Relaxed crystal structures

Hf5Ge3C (P63/mcm), no spin, relaxed in r2SCAN:
{"group": "P6_3/mcm", "cell": {"a": 7.916, "c": 5.647}, "sites": [["Hf", "4d", "1/3", "2/3", 0], ["Hf", "6g", 0.23, 0, 0.25], ["Ge", "6g", 0.5967, 0, 0.25], ["C", "2b", 0, 0, 0]]}

Hf5Ge3O (P63/mcm), no spin, relaxed in r2SCAN:
{"group": "P6_3/mcm", "cell": {"a": 7.896, "c": 5.538}, "sites": [["Hf", "4d", "1/3", "2/3", 0], ["Hf", "6g", 0.2447, 0, 0.25], ["Ge", "6g", 0.6017, 0, 0.25], ["O", "2b", 0, 0, 0]]}

Hf5Ge3N (P63/mcm), no spin, relaxed in r2SCAN:
{"group": "P6_3/mcm", "cell": {"a": 7.88, "c": 5.581}, "sites": [["Hf", "4d", "1/3", "2/3", 0], ["Hf", "6g", 0.2334, 0, 0.25], ["Ge", "6g", 0.5964, 0, 0.25], ["N", "2b", 0, 0, 0]]}

Hf5Ge3B (P63/mcm), no spin, relaxed in r2SCAN:
{"group": "P6_3/mcm", "cell": {"a": 8.013, "c": 5.582}, "sites": [["Hf", "4d", "1/3", "2/3", 0], ["Hf", "6g", 0.2407, 0, 0.25], ["Ge", "6g", 0.6021, 0, 0.25], ["B", "2b", 0, 0, 0]]}

Hf5Ge3 (P63/mcm), no spin, relaxed in r2SCAN:
{"group": "P6_3/mcm", "cell": {"a": 7.959, "c": 5.53}, "sites": [["Hf", "4d", "1/3", "2/3", 0], ["Hf", "6g", 0.2524, 0, 0.25], ["Ge", "6g", 0.6108, 0, 0.25]]}

Hf5Ge4 (Pnma), relaxed in revTPSS:
{"group": "Pnma", "cell": {"a": 6.956, "b": 13.351, "c": 7.045}, "sites": [["Hf", "4c", 0.1785, 0.25, 0.0013], ["Hf", "8d", 0.0123, 0.0945, 0.3235], ["Hf", "8d", 0.1478, 0.6243, 0.1677], ["Ge", "4c", 0.0508, 0.25, 0.6108], ["Ge", "4c", 0.3172, 0.25, 0.3536], ["Ge", "8d", 0.1933, 0.0403, 0.9652]]}
